Relaxed crystal structures

La3SbTe3 (R3c), relaxed in r2SCAN+rVV10:
{"group": "R3c", "cell": {"a": 13.666, "c": 8.37}, "sites": [["La", "18b", 0.8377, 0.0403, 0.4167], ["Sb", "6a", 0, 0, 0.156], ["Te", "18b", 0.218, 0.9335, 0.2818]]}

Tl2Pb2Te3 (I213), relaxed in r2SCAN+rVV10:
{"group": "I2_13", "cell": {"a": 9.801}, "sites": [["Tl", "8a", 0.0791, 0.0791, 0.0791], ["Pb", "8a", 0.3282, 0.3282, 0.3282], ["Te", "12b", 0.4002, 0, 0.25]]}

Ac3SbTe3 (R3c), relaxed in r2SCAN+rVV10:
{"group": "R3c", "cell": {"a": 14.109, "c": 8.635}, "sites": [["Ac", "18b", 0.8378, 0.0396, 0.4167], ["Sb", "6a", 0, 0, 0.1563], ["Te", "18b", 0.2191, 0.9333, 0.2814]]}

Th7Sb4Te8 (Pm), relaxed in r2SCAN+rVV10:
{"group": "Pm", "cell": {"a": 12.57, "b": 4.329, "c": 12.587, "beta": 120.08}, "sites": [["Th", "1a", 0, 0, 0], ["Th", "1a", 0.2838, 0, 0.4292], ["Th", "1a", 0.5728, 0, 0.8443], ["Th", "1a", 0.1479, 0, 0.7218], ["Th", "1b", 0.7116, 0.5, 0.5551], ["Th", "1b", 0.4439, 0.5, 0.1547], ["Th", "1b", 0.8439, 0.5, 0.2838], ["Sb", "1b", 0.2095, 0.5, 0.2103], ["Sb", "1b", 0.7903, 0.5, -0.0043], ["Sb", "1b", 0.0037, 0.5, 0.7917], ["Sb", "1b", 0.4794, 0.5, 0.6175], ["Te", "1b", 0.3841, 0.5, 0.8613], ["Te", "1b", 0.138, 0.5, 0.5217], ["Te", "1a", 0.5113, 0, 0.3709], ["Te", "1a", 0.6266, 0, 0.1341], ["Te", "1a", 0.8621, 0, 0.4869], ["Te", "1a", 0.2532, 0, 0.0051], ["Te", "1a", -0.0028, 0, 0.2485], ["Te", "1a", 0.7544, 0, 0.7446]]}

PbLa3Te3 (C2), relaxed in r2SCAN+rVV10:
{"group": "C2", "cell": {"a": 13.94, "b": 9.772, "c": 9.498, "beta": 135.26}, "sites": [["La", "4c", 0.3795, 0.25, 0.6282], ["La", "4c", 0.2574, -0.0018, 0.1283], ["La", "2a", 0, 0.3724, 0], ["La", "2b", 0, 0.1244, 0.5], ["Pb", "4c", 0.0685, 0.0745, 0.2173], ["Te", "4c", 0.9193, 0.4212, 0.5918], ["Te", "4c", 0.3252, 0.3284, 0.2496], ["Te", "4c", 0.6767, 0.1732, 0.1037]]}

La3SbTe3 (C2), relaxed in r2SCAN+rVV10:
{"group": "C2", "cell": {"a": 13.685, "b": 9.664, "c": 9.661, "beta": 135.08}, "sites": [["La", "4c", 0.37, 0.25, 0.62], ["La", "4c", 0.2426, -0.0019, 0.1225], ["La", "2a", 0, 0.363, 0], ["La", "2b", 0, 0.1223, 0.5], ["Sb", "4c", 0.0781, 0.074, 0.252], ["Te", "4c", 0.927, 0.4224, 0.6014], ["Te", "4c", 0.327, 0.3228, 0.2496], ["Te", "4c", 0.6737, 0.1696, 0.0979]]}

Tl2PbTe2 (P-3m1), relaxed in r2SCAN+rVV10:
{"group": "P-3m1", "cell": {"a": 4.573, "c": 9.837}, "sites": [["Pb", "1a", 0, 0, 0], ["Tl", "2d", "1/3", "2/3", 0.6256], ["Te", "2d", "1/3", "2/3", 0.1901]]}

La3SbTe3 (Cc), relaxed in r2SCAN+rVV10:
{"group": "Cc", "cell": {"a": 9.666, "b": 13.668, "c": 8.365, "beta": 125.31}, "sites": [["La", "4a", 0.9375, 0.8104, 0.375], ["La", "4a", 0.308, 0.061, 0.6321], ["La", "4a", 0.7422, 0.1292, 0.2558], ["Sb", "4a", 0.8234, 0.3289, 0.5042], ["Te", "4a", -0.007, 0.0011, 0.1532], ["Te", "4a", 0.0955, 0.2498, 0.3526], ["Te", "4a", 0.5727, 0.9244, 0.0072]]}

La3SbTe3 (C2), relaxed in r2SCAN:
{"group": "C2", "cell": {"a": 13.757, "b": 9.721, "c": 9.717, "beta": 135.04}, "sites": [["La", "4c", 0.3695, 0.25, 0.6196], ["La", "4c", 0.2421, -0.0017, 0.1225], ["La", "2a", 0, 0.362, 0], ["La", "2b", 0, 0.1224, 0.5], ["Sb", "4c", 0.0778, 0.0734, 0.2525], ["Te", "4c", 0.9279, 0.4232, 0.6032], ["Te", "4c", 0.3264, 0.3223, 0.2498], ["Te", "4c", 0.6746, 0.1706, 0.0994]]}
